Relaxed structures: In0.375Al0.625P0.9375Sb0.0625/ZnSe0.375Te0.625 on In0.3125Ga0.6875As(110)

Each layer is strained to the substrate's lattice, and an alloy is one quasirandom cell.

Bulk In0.375Al0.625P0.9375Sb0.0625, strained in its (110) plane (10 Al, 6 In, 15 P and 1 Sb atoms), relaxed in r2SCAN+rVV10:
32
Lattice="8.184 0 0 0 11.574 0 0 0 7.8857" pbc="T T T"
In 0.018 5.597 0.878
P 6.126 10.186 0.948
In 0.049 0.039 0.988
In 4.065 0.077 0.957
P 2.177 4.21 0.976
P 5.997 4.251 0.973
Al 4.054 5.709 0.979
P 2.087 10.006 0.953
P 0.01 1.666 2.959
Al 2.074 2.92 2.993
Al 6.104 2.929 2.993
P 3.981 7.103 2.956
Al 2.221 8.735 2.975
In 5.96 8.722 2.982
P 4.078 1.552 3.064
Sb 0.078 7.246 3.051
In 0.04 0.038 4.927
Al 4.069 0.073 4.948
Al 4.054 5.724 4.938
P 2.063 4.32 4.951
P 6.109 4.36 4.955
P 2.193 10.113 4.952
P 6.014 10.292 4.96
Al 0.021 5.614 5.053
P 4.073 1.565 6.785
P 0.108 7.209 6.795
P 0.009 1.663 6.901
Al 2.085 2.902 6.874
Al 6.085 2.906 6.874
P 3.998 7.108 6.901
Al 2.092 8.606 6.867
In 6.116 8.596 6.863

A superlattice of the two layers (20 Al, 12 In, 30 P, 2 Sb, 12 Se, 20 Te and 32 Zn atoms), relaxed in r2SCAN:
128
Lattice="8.184 0 0 0 11.574 0 0 0 32.8338" pbc="T T T"
P 6.111 10.134 0.882
P 2.175 4.231 1.016
P 5.987 4.259 1.048
In 0.002 5.542 1.001
P 2.092 10.041 1.04
In 4.081 0.025 1.097
In 0.024 11.516 1.114
Al 4.057 5.66 1.161
P 0 1.673 2.981
Al 2.068 2.925 3.007
Al 6.103 2.936 3.035
P 3.979 7.124 3.044
Al 2.222 8.747 3.026
In 5.957 8.729 2.959
P 4.081 1.573 3.122
Sb 0.079 7.275 3.098
In 0.035 0.048 4.964
Al 4.068 0.079 4.999
P 2.057 4.316 4.982
P 6.111 4.364 4.996
Al 4.05 5.721 4.995
P 2.19 10.125 4.996
P 6.011 10.293 4.958
Al 0.02 5.622 5.092
P 4.073 1.568 6.837
P 0.105 7.209 6.843
P 0.005 1.665 6.939
Al 2.081 2.905 6.909
Al 6.086 2.91 6.908
P 3.993 7.112 6.938
Al 2.087 8.608 6.896
In 6.111 8.602 6.871
In 0.014 5.609 8.825
In 0.043 0.041 8.917
In 4.062 0.078 8.898
P 2.172 4.209 8.901
P 5.996 4.253 8.886
Al 4.052 5.706 8.887
P 2.08 10.01 8.858
P 6.123 10.183 8.856
P 3.981 7.103 10.843
P 0.006 1.66 10.895
Al 2.071 2.912 10.916
Al 6.103 2.927 10.893
Al 2.219 8.73 10.859
In 5.96 8.727 10.895
P 4.079 1.548 11.012
Sb 0.077 7.241 11.019
P 6.106 4.356 12.84
Al 4.049 5.72 12.814
P 2.19 10.129 12.811
In 0.044 0.036 12.879
Al 4.064 0.085 12.923
P 2.063 4.311 12.875
P 6.015 10.299 12.887
Al 0.021 5.596 13.023
Al 2.07 8.557 14.621
Al 6.108 2.815 14.667
P 3.981 7.141 14.71
In 6.134 8.53 14.711
P 4.068 1.546 14.8
Al 2.066 2.868 14.769
P 0.126 7.164 14.799
P 0.013 1.632 14.869
Zn 3.97 5.808 16.62
Zn 0.134 5.816 16.689
Zn 0.021 0.304 16.777
Zn 4.072 0.267 16.75
Se 2.057 4.233 16.825
Te 6.138 4.3 16.848
Te 2.039 10.154 16.793
Te 6.149 10.25 16.941
Se 4.06 1.472 18.937
Te 0.043 7.128 18.944
Te 4.052 7.129 18.893
Se 0.044 1.486 18.967
Zn 6.14 2.804 19.048
Zn 2.058 2.903 18.968
Zn 6.14 8.633 18.97
Zn 2.047 8.761 19.027
Zn 4.001 0.041 20.94
Zn 0.097 0.043 20.957
Se 2.056 4.263 21.036
Se 6.138 4.263 21.031
Zn 0.01 5.615 21.048
Zn 4.092 5.633 21.023
Se 2.049 10.155 21.029
Te 6.14 10.143 21.062
Te 4.065 1.455 23.146
Zn 6.141 2.968 23.101
Zn 2.053 8.8 23.099
Te 0.036 1.457 23.166
Zn 2.054 3.056 23.193
Te 4.063 7.147 23.165
Te 0.037 7.154 23.157
Zn 6.139 8.695 23.228
Zn 0.114 5.698 25.314
Zn 3.992 5.706 25.35
Zn 0.021 0.152 25.44
Zn 4.079 0.156 25.415
Se 2.054 4.235 25.365
Te 6.143 4.244 25.387
Te 2.052 10.133 25.389
Te 6.14 10.166 25.375
Se 0.038 1.485 27.501
Se 4.059 1.492 27.472
Zn 2.048 2.914 27.492
Te 0.041 7.141 27.457
Te 4.056 7.136 27.524
Zn 6.14 8.635 27.461
Zn 6.142 2.809 27.615
Zn 2.046 8.757 27.633
Zn 3.995 0.008 29.418
Zn 0.092 0.035 29.483
Zn 8.179 5.605 29.533
Se 6.142 4.24 29.635
Se 2.044 4.257 29.58
Zn 4.097 5.599 29.618
Te 6.136 10.128 29.569
Se 2.043 10.137 29.652
Te 0.013 1.54 31.631
Te 4.071 1.494 31.557
Te 0.017 7.224 31.587
Zn 2.08 3.114 31.802
Te 4.075 7.135 31.776
Zn 6.117 8.787 31.836
Zn 2.068 8.867 31.843
Zn 6.095 3.091 31.853
